Relaxed structures from a DFT study of one K atom on free-standing monolayer 1H-WS2 with one S vacancy in the upper face

They can include metastable forms and reference structures, such as a clean host or a free molecule. Learned potentials proposed many of the starting structures, and made any amorphous part.

A slab (KS53W27, net moment 1 μB), relaxed in r2SCAN+rVV10:
81
Lattice="14.2655 8.2362 0 -14.2655 8.2362 0 0 0 17" pbc="T T F"
S 14.257 8.232 5.647
S -1.599 2.771 5.726
S 1.599 13.703 5.726
S 1.591 2.719 5.765
S 4.75 2.744 5.815
S -4.76 2.75 5.795
S -9.496 5.487 5.785
S -6.338 5.495 5.809
S -3.176 5.501 5.8
S 0.002 5.506 5.785
S 3.17 5.48 5.812
S 6.334 5.487 5.82
S 9.51 5.491 5.805
S -7.936 8.243 5.812
S -4.76 8.243 5.82
S -1.59 8.243 5.809
S 1.589 8.237 5.809
S 4.757 8.23 5.82
S 7.924 8.237 5.806
S 11.094 8.245 5.753
S -11.116 8.256 5.765
S -6.347 10.98 5.82
S -3.171 10.981 5.806
S 0.001 10.976 5.796
S 3.175 10.973 5.8
S 6.343 10.975 5.809
S -1.578 13.723 5.753
W -1.51 0.946 7.237
W 0.064 14.693 7.237
W 1.483 0.857 7.292
W -0.007 3.645 7.315
W -3.16 3.656 7.345
W 11.131 6.427 7.324
W 9.525 9.158 7.347
W -1.573 11.908 7.348
W 1.585 11.91 7.345
W 3.153 14.645 7.315
W 3.152 3.638 7.365
W -6.338 3.662 7.368
W 6.332 3.657 7.383
W -7.932 6.408 7.366
W -4.754 6.406 7.375
W -1.584 6.405 7.362
W 1.582 6.401 7.366
W 4.748 6.398 7.383
W 7.925 6.412 7.371
W -9.54 9.148 7.365
W -6.351 9.15 7.383
W -3.169 9.158 7.38
W 0.002 9.154 7.368
W 3.17 9.154 7.375
W 6.346 9.15 7.379
W -4.751 11.895 7.371
W 4.754 11.899 7.361
S -4.738 2.744 8.917
S -1.536 2.691 8.879
S 1.516 2.659 8.884
S 4.73 2.732 8.937
S -9.538 5.505 8.908
S -6.345 5.491 8.933
S -3.159 5.475 8.925
S -0.002 5.461 8.908
S 3.151 5.468 8.935
S 6.34 5.491 8.942
S 9.538 5.508 8.905
S -11.205 8.221 8.884
S -7.956 8.232 8.935
S -4.757 8.236 8.942
S -1.58 8.232 8.932
S 1.582 8.233 8.933
S 4.754 8.236 8.941
S 7.953 8.243 8.933
S 11.212 8.278 8.856
S -6.341 10.983 8.942
S -3.151 11.004 8.933
S 0.007 10.999 8.917
S 3.161 11.001 8.925
S 6.339 10.989 8.932
S -1.492 13.808 8.856
S 1.561 13.798 8.879
K 11.183 6.458 11.353

A slab (KS53W27, net moment 1 μB), relaxed in r2SCAN+rVV10:
81
Lattice="14.2655 8.2362 0 -14.2655 8.2362 0 0 0 17" pbc="T T F"
S 14.254 8.228 5.634
S -1.596 2.773 5.713
S 11.093 8.234 5.731
S -11.114 8.252 5.748
S -1.573 13.717 5.732
S 1.593 13.701 5.714
S -4.76 2.748 5.782
S 1.594 2.715 5.753
S -9.497 5.483 5.768
S -6.339 5.497 5.791
S -3.173 5.502 5.785
S 0.009 5.505 5.772
S 3.175 5.477 5.798
S 6.341 5.482 5.806
S -7.935 8.242 5.796
S -4.759 8.241 5.804
S -1.584 8.242 5.794
S 1.594 8.235 5.794
S 4.761 8.225 5.804
S 7.928 8.229 5.79
S -9.513 10.977 5.799
S -6.344 10.978 5.805
S -3.168 10.98 5.791
S 0.003 10.974 5.781
S 3.176 10.971 5.784
S 6.343 10.973 5.79
S -4.753 13.719 5.782
W -1.52 0.937 7.215
W 0.058 14.69 7.228
W 0 3.645 7.301
W -6.345 3.665 7.348
W -3.157 3.659 7.327
W -7.933 6.407 7.35
W -1.579 6.404 7.348
W -12.775 9.076 7.275
W -9.539 9.145 7.35
W 9.53 9.147 7.328
W -1.568 11.91 7.333
W 1.586 11.907 7.331
W 4.753 11.896 7.345
W -3.133 14.646 7.305
W 3.152 14.641 7.299
W 3.157 3.634 7.35
W -4.754 6.406 7.36
W 1.589 6.4 7.353
W 4.755 6.394 7.368
W 7.938 6.402 7.357
W -6.349 9.149 7.367
W 6.35 9.146 7.361
W -3.166 9.157 7.362
W 0.006 9.153 7.353
W 3.175 9.151 7.36
W -7.93 11.888 7.368
W -4.748 11.898 7.357
S 11.214 8.243 8.836
S -1.502 13.806 8.847
S -4.748 2.744 8.889
S -1.528 2.687 8.856
S 1.525 2.65 8.867
S -6.348 5.493 8.916
S -3.157 5.477 8.91
S 0.005 5.462 8.894
S 3.158 5.465 8.921
S 6.349 5.486 8.927
S -11.202 8.212 8.872
S -7.955 8.231 8.919
S -4.754 8.238 8.925
S -1.577 8.234 8.917
S 1.588 8.233 8.918
S 4.76 8.232 8.925
S 7.958 8.234 8.914
S -9.531 10.964 8.922
S -6.336 10.982 8.927
S -3.149 11.003 8.915
S 0.007 10.999 8.904
S 3.163 10.998 8.91
S 6.337 10.985 8.914
S -4.711 13.742 8.898
S 4.727 13.738 8.892
S 1.559 13.797 8.866
K 11.125 10.039 11.366

A slab (KS53W27, net moment 1 μB), relaxed in r2SCAN+rVV10:
81
Lattice="14.2655 8.2362 0 -14.2655 8.2362 0 0 0 17" pbc="T T F"
S -0.015 0.015 6.067
S -1.605 2.801 6.147
S 1.6 13.717 6.15
S 1.59 2.747 6.186
S -4.763 2.773 6.221
S 4.751 2.766 6.243
S -9.494 5.505 6.211
S -6.338 5.519 6.236
S -3.178 5.526 6.227
S 0.001 5.53 6.213
S 3.172 5.5 6.241
S 6.338 5.508 6.249
S 9.508 5.511 6.225
S 4.758 8.248 6.248
S -11.108 8.273 6.183
S -7.934 8.267 6.24
S -4.761 8.268 6.248
S -1.589 8.267 6.237
S 1.59 8.257 6.238
S 7.925 8.257 6.233
S 11.083 8.262 6.165
S -6.345 11.005 6.249
S -3.169 11.007 6.235
S 0 10.997 6.224
S 3.175 10.991 6.228
S 6.344 10.996 6.234
S -1.583 13.741 6.171
W -1.532 0.965 7.647
W 1.489 0.872 7.697
W -0.012 3.666 7.738
W -11.112 6.426 7.737
W 11.127 6.448 7.745
W 0.059 14.708 7.654
W -6.339 3.684 7.794
W -3.165 3.679 7.771
W 3.152 3.657 7.793
W 6.334 3.679 7.812
W -7.932 6.43 7.793
W -4.755 6.431 7.803
W -1.586 6.428 7.789
W 1.583 6.421 7.795
W 4.751 6.418 7.811
W 7.934 6.43 7.799
W -9.54 9.17 7.792
W -6.35 9.176 7.811
W -3.169 9.183 7.806
W 0.002 9.175 7.797
W 3.172 9.172 7.804
W 6.347 9.169 7.804
W 9.529 9.178 7.773
W -4.749 11.927 7.8
W -1.57 11.935 7.776
W 1.585 11.927 7.774
W 4.754 11.918 7.788
S -1.543 2.708 9.3
S 1.511 2.674 9.304
S -4.74 2.764 9.344
S -9.537 5.524 9.333
S -0.004 5.481 9.334
S 9.552 5.538 9.34
S -11.208 8.236 9.307
S 11.206 8.282 9.284
S 0.004 11.021 9.347
S -1.507 13.84 9.285
S 1.56 13.818 9.304
S 4.732 2.754 9.365
S -6.346 5.514 9.359
S -3.162 5.499 9.352
S 3.153 5.488 9.363
S 6.347 5.513 9.37
S -7.954 8.255 9.362
S -4.756 8.262 9.369
S -1.582 8.256 9.36
S 1.583 8.253 9.361
S 4.758 8.255 9.369
S 7.955 8.263 9.356
S -6.337 11.01 9.371
S -3.151 11.03 9.358
S 3.163 11.018 9.353
S 6.34 11.008 9.358
K 14.188 8.228 10.933

A slab (KS53W27, net moment 1 μB), relaxed in r2SCAN+rVV10:
81
Lattice="14.2655 8.2362 0 -14.2655 8.2362 0 0 0 17" pbc="T T F"
K 12.597 7.281 5.651
S 0.001 0.007 8.064
S -1.604 2.78 8.133
S 1.601 13.704 8.131
S 1.595 2.732 8.171
S -4.766 2.762 8.203
S 4.752 2.752 8.223
S -9.497 5.494 8.195
S -6.341 5.504 8.218
S -3.179 5.509 8.208
S 0.002 5.513 8.193
S 3.172 5.488 8.22
S 6.336 5.494 8.228
S 9.507 5.497 8.204
S -4.764 8.248 8.227
S -1.59 8.247 8.215
S 1.591 8.241 8.216
S 4.756 8.235 8.227
S 7.919 8.243 8.212
S -11.111 8.264 8.173
S -7.935 8.251 8.22
S 11.081 8.262 8.161
S -6.347 10.988 8.228
S -3.175 10.983 8.211
S 0.003 10.975 8.2
S 3.176 10.977 8.207
S 6.341 10.984 8.216
S -1.581 13.71 8.157
W -1.517 0.957 9.645
W 0.058 14.686 9.641
W 1.489 0.873 9.696
W -0.009 3.651 9.72
W 11.127 6.431 9.729
W 3.149 14.651 9.721
W 3.154 3.647 9.772
W -6.34 3.671 9.775
W -3.163 3.663 9.752
W 6.334 3.665 9.791
W -7.934 6.416 9.775
W -4.756 6.414 9.783
W -1.586 6.411 9.768
W 1.583 6.406 9.774
W 4.751 6.405 9.79
W 7.933 6.416 9.777
W -9.538 9.157 9.772
W -6.351 9.159 9.79
W -3.171 9.164 9.783
W 0.002 9.158 9.773
W 3.17 9.158 9.783
W 6.345 9.156 9.784
W 9.521 9.168 9.754
W -4.749 11.91 9.776
W -1.573 11.908 9.752
W 1.584 11.913 9.75
W 4.752 11.906 9.769
S -4.739 2.749 11.326
S -1.539 2.693 11.287
S 1.516 2.668 11.291
S 4.732 2.74 11.345
S -9.542 5.513 11.315
S -6.347 5.499 11.342
S -3.16 5.481 11.333
S -0.004 5.466 11.315
S 3.153 5.475 11.343
S 6.347 5.499 11.349
S 9.553 5.523 11.318
S -11.207 8.23 11.29
S -7.955 8.242 11.344
S -4.757 8.246 11.349
S -1.582 8.24 11.338
S 1.582 8.238 11.34
S 4.756 8.242 11.349
S 7.953 8.248 11.338
S 11.208 8.271 11.26
S -6.336 10.995 11.349
S -3.153 11.011 11.336
S 0.004 11.005 11.324
S 3.159 11.006 11.332
S 6.338 10.994 11.339
S -1.507 13.815 11.26
S 1.553 13.803 11.285

A slab (KS53W27, net moment 1 μB), relaxed in r2SCAN+rVV10:
81
Lattice="14.2655 8.2362 0 -14.2655 8.2362 0 0 0 17" pbc="T T F"
K -0.001 1.924 5.65
S -11.064 8.236 8.133
S 11.061 8.236 8.132
S -0.002 16.469 8.065
S 1.607 2.748 8.161
S -1.609 2.75 8.16
S -6.336 5.491 8.216
S -3.174 5.495 8.212
S -0.001 5.492 8.205
S 3.172 5.495 8.213
S 6.334 5.491 8.216
S -7.913 8.236 8.208
S -4.748 8.239 8.227
S -1.584 8.24 8.228
S 1.582 8.24 8.228
S 4.746 8.238 8.227
S 7.911 8.235 8.208
S -9.498 10.984 8.203
S -6.336 10.977 8.218
S -3.161 10.984 8.22
S -0.001 10.982 8.223
S 3.159 10.983 8.22
S 6.334 10.976 8.217
S 9.496 10.984 8.202
S -4.767 13.716 8.194
S -1.562 13.728 8.173
S 1.56 13.727 8.172
S 4.765 13.716 8.194
W -12.686 9.075 9.645
W 12.682 9.079 9.644
W -0.002 3.623 9.73
W -11.107 6.42 9.721
W 11.106 6.421 9.721
W 0.001 14.747 9.696
W -3.174 3.646 9.754
W 3.171 3.645 9.754
W -7.929 6.406 9.769
W -4.752 6.402 9.784
W -1.585 6.396 9.777
W 1.583 6.396 9.778
W 4.75 6.401 9.784
W 7.927 6.406 9.769
W -9.52 9.145 9.753
W -6.341 9.15 9.784
W 6.338 9.149 9.783
W 9.517 9.146 9.752
W -3.166 9.158 9.791
W -0.001 9.156 9.791
W 3.164 9.157 9.791
W -7.924 11.893 9.775
W -4.75 11.9 9.775
W -1.575 11.92 9.773
W 1.573 11.919 9.773
W 4.748 11.9 9.775
W 7.922 11.893 9.775
S -1.555 2.635 11.261
S 1.552 2.634 11.261
S -0.001 5.44 11.319
S -9.538 5.508 11.316
S -6.347 5.488 11.339
S -3.161 5.463 11.338
S 3.159 5.463 11.338
S 6.345 5.488 11.339
S 9.537 5.509 11.316
S -11.172 8.225 11.287
S -7.946 8.234 11.333
S -4.754 8.234 11.349
S -1.583 8.228 11.35
S 1.581 8.228 11.35
S 4.752 8.234 11.349
S 7.944 8.235 11.333
S 11.17 8.226 11.286
S -9.523 10.968 11.326
S -6.338 10.985 11.342
S -3.159 11.006 11.344
S -0.001 11.006 11.345
S 3.157 11.006 11.344
S 6.336 10.985 11.341
S 9.521 10.968 11.325
S -1.544 13.828 11.291
S 1.544 13.827 11.291

A slab (KS53W27, net moment 1 μB), relaxed in r2SCAN+rVV10:
81
Lattice="14.2655 8.2362 0 -14.2655 8.2362 0 0 0 17" pbc="T T F"
K -0.015 14.579 5.647
S -0.01 0.005 8.069
S -1.604 2.766 8.139
S 1.618 13.687 8.138
S -4.759 2.749 8.207
S 1.595 2.724 8.172
S -9.491 5.485 8.198
S -6.336 5.493 8.221
S -3.176 5.497 8.21
S 0.003 5.502 8.194
S 3.175 5.477 8.221
S 6.339 5.484 8.23
S 9.506 5.49 8.208
S -7.931 8.241 8.221
S -4.761 8.239 8.229
S -1.59 8.236 8.214
S 1.594 8.229 8.215
S 4.762 8.223 8.229
S 7.927 8.233 8.215
S 11.095 8.248 8.155
S -11.113 8.256 8.174
S -9.511 10.979 8.224
S -6.345 10.98 8.23
S -3.176 10.975 8.212
S 0.002 10.966 8.197
S 3.184 10.963 8.208
S 6.348 10.973 8.219
S -1.6 13.706 8.154
W 0.051 14.67 9.634
W -1.516 0.943 9.653
W 1.484 0.874 9.698
W -0.008 3.642 9.724
W 11.124 6.428 9.73
W 1.588 11.895 9.75
W 3.155 14.645 9.724
W 3.155 3.636 9.774
W -6.335 3.659 9.779
W -3.159 3.653 9.757
W -7.928 6.406 9.777
W -4.752 6.405 9.786
W -1.584 6.401 9.769
W 1.585 6.396 9.774
W 4.753 6.394 9.792
W 7.934 6.406 9.781
W -9.536 9.147 9.772
W 0.004 9.148 9.77
W 3.175 9.146 9.783
W 6.35 9.146 9.786
W -6.348 9.151 9.792
W -3.169 9.155 9.784
W 9.532 9.153 9.756
W -7.93 11.892 9.793
W -4.748 11.902 9.779
W -1.572 11.901 9.751
W 4.756 11.895 9.77
S -4.735 2.736 11.329
S -1.536 2.685 11.292
S 1.516 2.662 11.297
S -6.343 5.489 11.344
S -3.157 5.473 11.336
S -0.002 5.458 11.317
S 3.154 5.465 11.344
S 9.553 5.514 11.322
S -11.207 8.224 11.288
S -7.953 8.233 11.345
S -1.579 8.232 11.337
S 1.583 8.229 11.339
S 7.958 8.238 11.34
S 11.21 8.26 11.27
S -9.532 10.965 11.346
S -3.149 11.003 11.336
S 0.005 10.995 11.321
S 3.163 10.994 11.333
S 6.342 10.984 11.342
S 4.727 13.739 11.317
S -1.507 13.807 11.259
S 1.552 13.79 11.278
S 6.348 5.489 11.353
S -4.754 8.237 11.35
S 4.759 8.232 11.35
S -6.335 10.986 11.351
